Relaxed structures from a DFT study of the reaction H* + H* → H2(g) (recombinative desorption) at two neighbouring top atoms (Ga-H and Ga-H) on H-covered GaN(0001), with one Si atom in the nearest like top site that isn't bonded to the site

They can include metastable forms and reference structures, such as a clean host or a free molecule. Learned potentials proposed many of the starting structures, and made any amorphous part.

A slab (B3F9Ga47H18N48Si, net moment 1 μB), relaxed in r2SCAN+rVV10 with the first 45 atoms held:
126
Lattice="11.0051 0 0 -5.5026 9.5307 0 0 0 25" pbc="T T F"
F 3.091 1.156 6
F 8.459 2.099 6
F -0.544 3.099 6
F -2.412 4.332 6
F 2.956 5.276 6
F 4.958 6.276 6
F 3.091 7.509 6
F -2.546 8.453 6
F -0.544 9.453 6
B 3.668 0 6.457
B -1.834 3.177 6.457
B 3.668 6.354 6.457
H 9.171 0 6.987
H 0.917 1.588 6.987
H 6.42 1.588 6.987
H 3.668 3.177 6.987
H 0.917 4.765 6.987
H 6.42 4.765 6.987
H -1.834 6.354 6.987
H -4.585 7.942 6.987
H 0.917 7.942 6.987
N 3.668 0 7.997
N 9.171 0 7.997
N 0.917 1.588 7.997
N 6.42 1.588 7.997
N -1.834 3.177 7.997
N 3.668 3.177 7.997
N 0.917 4.765 7.997
N 6.42 4.765 7.997
N -1.834 6.354 7.997
N 3.668 6.354 7.997
N -4.585 7.942 7.997
N 0.917 7.942 7.997
Ga 1.834 0 8.635
Ga 7.337 0 8.635
Ga -0.917 1.588 8.635
Ga 4.586 1.588 8.635
Ga 1.834 3.177 8.635
Ga 7.337 3.177 8.635
Ga -0.917 4.765 8.635
Ga 4.585 4.765 8.635
Ga -3.668 6.354 8.635
Ga 1.834 6.354 8.635
Ga -0.917 7.942 8.635
Ga 4.585 7.942 8.635
N -0.912 1.585 10.582
N 4.583 1.593 10.572
N 1.835 3.176 10.568
N 7.334 3.18 10.579
N -0.915 4.771 10.583
N 4.587 4.762 10.582
N -3.668 6.356 10.568
N 1.829 6.354 10.583
N -0.915 7.938 10.576
N 4.59 7.946 10.582
N -3.673 9.529 10.576
N 1.834 9.527 10.563
Ga 9.17 -0.001 11.221
Ga 0.924 1.585 11.233
Ga 6.415 1.586 11.202
Ga -1.831 3.178 11.221
Ga 3.667 3.175 11.23
Ga 0.918 4.762 11.23
Ga 6.42 4.771 11.223
Ga -1.835 6.359 11.234
Ga 3.667 6.355 11.226
Ga -4.581 7.946 11.236
Ga 0.911 7.942 11.23
Ga -1.836 9.529 11.222
N 6.415 1.58 13.128
N 3.671 0.002 13.168
N 9.161 0 13.162
N 0.931 1.587 13.167
N 3.666 3.169 13.169
N 9.171 3.175 13.193
N 0.92 4.758 13.17
N 6.422 4.77 13.165
N -1.84 6.363 13.168
N 3.667 6.354 13.192
N -4.576 7.943 13.173
N 0.911 7.953 13.168
Ga 7.328 0.006 13.808
Ga -0.889 1.558 13.798
Ga 4.588 1.582 13.804
Ga 7.303 3.166 13.753
Ga 4.595 4.739 13.805
Ga -0.907 4.798 13.806
Ga 1.8 6.36 13.804
Ga 4.605 7.969 13.804
Ga 1.846 0 13.855
Ga 1.838 3.171 13.858
Ga -3.666 6.357 13.857
Ga -0.925 7.949 13.851
N 7.265 0.125 15.749
N 4.742 1.616 15.744
N 1.844 0.001 15.775
N 10.102 1.559 15.756
N 7.266 3.062 15.75
N 1.866 3.167 15.772
N -0.924 4.762 15.766
N 4.597 4.757 15.769
N 7.328 6.33 15.77
N 1.801 6.376 15.764
N -0.913 7.923 15.77
N 4.567 7.986 15.764
Ga 9.164 3.152 16.027
Ga 3.658 6.365 16.043
Si 6.414 1.577 16.296
Ga 9.136 0.025 16.515
Ga 0.955 1.584 16.526
Ga 3.683 3.161 16.518
Ga 0.933 4.735 16.516
Ga 6.417 4.781 16.52
Ga -1.853 6.366 16.525
Ga -4.566 7.943 16.515
Ga 0.883 7.974 16.519
Ga -1.816 9.519 16.519
H 6.436 1.597 17.776
H 9.08 0.03 18.059
H 0.86 1.611 18.069
H 3.738 3.144 18.063
H 6.465 4.653 18.059
H 0.917 4.782 18.062
H -1.832 6.31 18.071
H 6.359 7.907 18.061
H 1.004 8.009 18.058

A slab (B3F9Ga47H16N48Si, net moment 1 μB), relaxed in r2SCAN+rVV10 with the first 45 atoms held:
124
Lattice="11.0051 0 0 -5.5026 9.5307 0 0 0 25" pbc="T T F"
F 3.091 1.156 6
F 8.459 2.099 6
F -0.544 3.099 6
F -2.412 4.332 6
F 2.956 5.276 6
F 4.958 6.276 6
F 3.091 7.509 6
F -2.546 8.453 6
F -0.544 9.453 6
B 3.668 0 6.457
B -1.834 3.177 6.457
B 3.668 6.354 6.457
H 9.171 0 6.987
H 0.917 1.588 6.987
H 6.42 1.588 6.987
H 3.668 3.177 6.987
H 0.917 4.765 6.987
H 6.42 4.765 6.987
H -1.834 6.354 6.987
H -4.585 7.942 6.987
H 0.917 7.942 6.987
N 3.668 0 7.997
N 9.171 0 7.997
N 0.917 1.588 7.997
N 6.42 1.588 7.997
N -1.834 3.177 7.997
N 3.668 3.177 7.997
N 0.917 4.765 7.997
N 6.42 4.765 7.997
N -1.834 6.354 7.997
N 3.668 6.354 7.997
N -4.585 7.942 7.997
N 0.917 7.942 7.997
Ga 1.834 0 8.635
Ga 7.337 0 8.635
Ga -0.917 1.588 8.635
Ga 4.586 1.588 8.635
Ga 1.834 3.177 8.635
Ga 7.337 3.177 8.635
Ga -0.917 4.765 8.635
Ga 4.585 4.765 8.635
Ga -3.668 6.354 8.635
Ga 1.834 6.354 8.635
Ga -0.917 7.942 8.635
Ga 4.585 7.942 8.635
N 1.828 0 10.587
N -0.913 1.584 10.581
N 4.586 1.594 10.576
N 1.832 3.178 10.572
N 7.333 3.184 10.57
N -0.916 4.772 10.575
N 4.589 4.763 10.58
N 1.831 6.355 10.581
N 7.335 6.352 10.569
N -0.915 7.935 10.58
N 4.588 7.943 10.583
N 1.837 9.527 10.561
Ga 0.916 1.592 11.237
Ga 6.427 1.592 11.201
Ga -1.835 3.182 11.215
Ga 3.67 3.182 11.226
Ga 0.91 4.771 11.229
Ga 6.418 4.764 11.238
Ga -1.837 6.35 11.236
Ga 3.668 6.349 11.234
Ga 0.917 7.942 11.224
Ga 6.419 7.935 11.228
Ga -1.83 9.529 11.215
Ga 3.67 9.529 11.224
N 6.439 1.588 13.12
N 0.917 1.598 13.194
N 3.673 3.177 13.163
N 9.167 3.181 13.163
N 0.906 4.776 13.163
N 6.423 4.759 13.176
N -1.845 6.346 13.17
N 3.668 6.347 13.198
N 6.42 7.929 13.172
N 0.916 7.954 13.165
N -1.825 9.53 13.182
N 3.66 9.529 13.164
Ga 7.331 0.009 13.811
Ga 4.622 1.614 13.775
Ga 10.057 1.593 13.808
Ga 1.854 3.221 13.833
Ga 7.337 3.17 13.808
Ga 1.804 6.36 13.811
Ga -0.909 7.908 13.813
Ga 4.592 7.961 13.813
Ga -3.674 9.512 13.766
Ga 4.603 4.732 13.86
Ga -0.926 4.762 13.854
Ga 7.335 6.338 13.867
N 4.784 1.542 15.713
N 7.256 3.048 15.748
N 1.857 0.001 15.779
N 7.301 0.108 15.752
N 10.076 1.563 15.769
N 1.824 3.228 15.76
N 4.585 4.743 15.808
N -0.952 4.769 15.771
N 7.319 6.33 15.78
N 1.8 6.395 15.769
N -0.915 7.917 15.771
N 4.577 7.975 15.772
Ga 3.729 0.029 16.074
Ga 0.927 1.634 16.073
Ga 3.661 6.341 16.066
Si 6.443 1.571 16.289
Ga 9.148 0.011 16.528
Ga 9.151 3.177 16.525
Ga 6.403 4.734 16.528
Ga 0.874 4.775 16.519
Ga -1.867 6.332 16.534
Ga 6.417 7.895 16.523
Ga 0.908 7.986 16.516
Ga 3.623 3.168 16.95
H 6.438 1.559 17.769
H 6.502 4.692 18.071
H 0.897 4.831 18.066
H -1.84 6.411 18.079
H -4.599 8.003 18.068
H 0.937 8.046 18.06
H 3.613 9.509 18.073

A slab (B3F9Ga47H16N48Si, net moment 1 μB), relaxed in r2SCAN+rVV10 with the first 45 atoms held:
124
Lattice="11.0051 0 0 -5.5026 9.5307 0 0 0 25" pbc="T T F"
F 3.091 1.156 6
F 8.459 2.099 6
F -0.544 3.099 6
F -2.412 4.332 6
F 2.956 5.276 6
F 4.958 6.276 6
F 3.091 7.509 6
F -2.546 8.453 6
F -0.544 9.453 6
B 3.668 0 6.457
B -1.834 3.177 6.457
B 3.668 6.354 6.457
H 9.171 0 6.987
H 0.917 1.588 6.987
H 6.42 1.588 6.987
H 3.668 3.177 6.987
H 0.917 4.765 6.987
H 6.42 4.765 6.987
H -1.834 6.354 6.987
H -4.585 7.942 6.987
H 0.917 7.942 6.987
N 3.668 0 7.997
N 9.171 0 7.997
N 0.917 1.588 7.997
N 6.42 1.588 7.997
N -1.834 3.177 7.997
N 3.668 3.177 7.997
N 0.917 4.765 7.997
N 6.42 4.765 7.997
N -1.834 6.354 7.997
N 3.668 6.354 7.997
N -4.585 7.942 7.997
N 0.917 7.942 7.997
Ga 1.834 0 8.635
Ga 7.337 0 8.635
Ga -0.917 1.588 8.635
Ga 4.586 1.588 8.635
Ga 1.834 3.177 8.635
Ga 7.337 3.177 8.635
Ga -0.917 4.765 8.635
Ga 4.585 4.765 8.635
Ga -3.668 6.354 8.635
Ga 1.834 6.354 8.635
Ga -0.917 7.942 8.635
Ga 4.585 7.942 8.635
N 1.827 -0.001 10.582
N -0.913 1.584 10.582
N 4.587 1.593 10.572
N 1.832 3.176 10.573
N 7.333 3.183 10.571
N -0.916 4.775 10.577
N 4.589 4.763 10.582
N -3.666 6.352 10.569
N 1.829 6.356 10.584
N -0.915 7.934 10.576
N 4.588 7.944 10.583
N 1.835 9.525 10.562
Ga 0.916 1.586 11.238
Ga 6.426 1.591 11.202
Ga -1.834 3.184 11.215
Ga 3.672 3.177 11.22
Ga 0.91 4.769 11.228
Ga 6.422 4.767 11.233
Ga -1.834 6.356 11.247
Ga 3.666 6.352 11.231
Ga 0.91 7.944 11.233
Ga 6.422 7.936 11.23
Ga -1.83 9.526 11.211
Ga 3.667 9.53 11.222
N 6.436 1.587 13.12
N 9.161 0 13.164
N 0.918 1.589 13.195
N -1.838 3.186 13.163
N 3.675 3.169 13.162
N 0.907 4.769 13.167
N 6.426 4.762 13.174
N 3.665 6.349 13.201
N -1.838 6.359 13.183
N 6.425 7.928 13.169
N 0.905 7.955 13.174
N -1.824 9.529 13.157
Ga 7.327 0.008 13.809
Ga 4.613 1.581 13.775
Ga 10.056 1.595 13.801
Ga 1.849 3.206 13.802
Ga 7.335 3.169 13.803
Ga 4.604 4.735 13.819
Ga 1.794 6.364 13.809
Ga 4.6 7.967 13.808
Ga -3.646 9.501 13.796
Ga -0.927 4.772 13.856
Ga 7.341 6.343 13.867
Ga -0.927 7.944 13.868
N 4.766 1.593 15.707
N 7.268 3.065 15.747
N 7.281 0.124 15.751
N 10.072 1.573 15.766
N 1.854 3.189 15.76
N 4.578 4.735 15.796
N -0.926 4.769 15.776
N 7.32 6.323 15.783
N 1.794 6.386 15.769
N -0.93 7.959 15.796
N 4.568 7.971 15.767
N -3.65 9.507 15.759
Ga 0.924 1.581 16.056
Ga 3.65 6.351 16.053
Si 6.44 1.595 16.282
Ga 3.701 0.049 16.513
Ga 9.136 0.017 16.521
Ga 3.688 3.1 16.539
Ga -1.84 3.187 16.525
Ga 6.428 4.741 16.527
Ga 0.889 4.772 16.521
Ga -1.847 6.358 16.532
Ga 6.424 7.908 16.518
Ga 0.881 7.992 16.522
H 6.423 1.591 17.763
H 6.424 4.671 18.072
H 0.975 4.759 18.068
H -1.841 6.362 18.081
H 0.999 8.021 18.063
H 6.373 7.968 18.065
H 3.609 9.519 18.066
